Relaxed surfaces of Si15O8N14 (Cmc21)

Miller indices refer to the conventional cell with roughly a = 67.4 Å, b = 5.5 Å, c = 4.8 Å. A slab's termination, or an adsorbate's site, needn't be the most stable one. Unless it was free, the lattice is the bulk crystal's, which may come from another functional.

A (100) slab (28 N, 16 O and 30 Si atoms), relaxed in r2SCAN:
74
Lattice="4.8343 0 0 0 5.4877 0 0 0 47.4655" pbc="T T F"
Si 2.413 2.565 7.37
O 1.414 1.537 8.268
O 3.117 3.796 8.282
Si 0.924 0.948 9.734
Si 3.253 4.608 9.722
N 4.033 0.71 9.94
N 1.609 4.903 10.151
N 4.058 3.466 10.748
N 1.629 2.119 10.802
Si 3.323 1.914 11.041
Si 0.892 3.653 11.114
O 3.655 1.508 12.583
O 1.185 4.001 12.668
Si 3.378 1.86 14.156
Si 0.954 3.546 14.208
N 1.701 2.015 14.513
N 4.114 3.373 14.557
N 4.122 0.634 15.111
N 1.7 4.757 15.179
Si 0.958 0.798 15.49
Si 3.378 4.612 15.504
O 1.211 1.178 17.051
O 3.664 4.299 17.072
Si 0.97 0.833 18.622
Si 3.391 4.654 18.633
N 4.134 0.684 18.992
N 1.717 4.806 18.988
N 1.718 2.062 19.57
N 4.134 3.428 19.586
Si 3.389 1.912 19.942
Si 0.974 3.576 19.94
O 3.644 1.568 21.509
O 1.238 3.914 21.508
Si 3.391 1.912 23.076
Si 0.976 3.575 23.076
N 1.72 2.061 23.442
N 4.137 3.427 23.439
N 4.137 0.683 24.024
N 1.72 4.804 24.026
Si 0.974 0.832 24.389
Si 3.393 4.656 24.389
O 1.227 1.176 25.957
O 3.655 4.318 25.957
Si 0.972 0.832 27.524
Si 3.391 4.655 27.525
N 4.135 0.682 27.896
N 1.717 4.803 27.879
N 1.716 2.06 28.473
N 4.134 3.426 28.477
Si 3.387 1.911 28.844
Si 0.974 3.577 28.832
O 3.628 1.566 30.415
O 1.247 3.933 30.394
Si 3.375 1.946 31.976
Si 0.961 3.619 31.961
N 4.117 3.475 32.287
N 1.705 2.11 32.354
N 1.696 4.859 32.909
N 4.118 0.729 32.953
Si 0.961 0.884 33.309
Si 3.371 4.685 33.257
O 3.602 4.23 34.797
O 1.237 1.236 34.882
Si 0.906 0.829 36.425
Si 3.309 4.578 36.352
N 4.046 0.625 36.663
N 1.641 4.765 36.718
N 4.026 3.329 37.314
N 1.616 2.034 37.525
Si 3.341 1.796 37.731
Si 0.836 3.624 37.743
O 3.831 1.207 39.198
O 0.7 4.435 39.183
Si 4.83 0.179 40.095

A (100) slab (28 N, 16 O and 30 Si atoms), relaxed in r2SCAN with the first 52 atoms held:
74
Lattice="4.8343 0 0 0 5.4877 0 0 0 46.164" pbc="T T F"
O 3.655 1.56 12.615
O 1.238 3.928 12.615
Si 3.397 1.911 14.181
Si 0.98 3.577 14.181
N 1.724 2.061 14.543
N 4.141 3.427 14.543
N 4.142 0.683 15.132
N 1.725 4.804 15.132
Si 0.98 0.832 15.494
Si 3.397 4.655 15.494
O 1.24 1.174 17.061
O 3.657 4.313 17.061
Si 0.982 0.832 18.628
Si 3.399 4.656 18.628
N 4.144 0.683 18.992
N 1.727 4.804 18.992
N 1.727 2.06 19.578
N 4.144 3.427 19.578
Si 3.399 1.912 19.941
Si 0.982 3.575 19.941
O 3.658 1.571 21.509
O 1.241 3.917 21.509
Si 3.4 1.912 23.076
Si 0.983 3.575 23.076
N 1.727 2.06 23.44
N 4.145 3.427 23.44
N 4.145 0.684 24.025
N 1.727 4.804 24.025
Si 0.983 0.831 24.389
Si 3.4 4.656 24.389
O 1.241 1.173 25.957
O 3.658 4.315 25.957
Si 0.982 0.832 27.524
Si 3.399 4.656 27.524
N 4.144 0.684 27.888
N 1.727 4.804 27.888
N 1.727 2.06 28.474
N 4.144 3.427 28.474
Si 3.399 1.912 28.837
Si 0.982 3.576 28.837
O 3.657 1.569 30.405
O 1.24 3.918 30.405
Si 3.397 1.912 31.972
Si 0.98 3.576 31.972
N 1.725 2.06 32.334
N 4.142 3.427 32.334
N 4.141 0.683 32.923
N 1.724 4.805 32.923
Si 0.98 0.833 33.285
Si 3.397 4.654 33.285
O 1.238 1.184 34.851
O 3.655 4.304 34.851
Si 1.167 2.04 6.701
Si 3.584 3.448 6.701
O 1.196 1.326 8.189
O 3.613 4.162 8.189
Si 0.944 0.856 9.73
Si 3.361 4.632 9.73
N 4.093 0.68 10.061
N 1.676 4.808 10.061
N 1.687 2.059 10.717
N 4.105 3.429 10.717
Si 3.365 1.903 11.058
Si 0.948 3.585 11.058
Si 1.017 0.847 36.433
Si 3.434 4.641 36.433
N 4.162 0.691 36.752
N 1.745 4.797 36.752
N 1.772 2.068 37.354
N 4.189 3.42 37.354
Si 3.44 1.913 37.797
Si 1.023 3.575 37.797
O 3.902 1.375 39.212
O 1.485 4.112 39.212
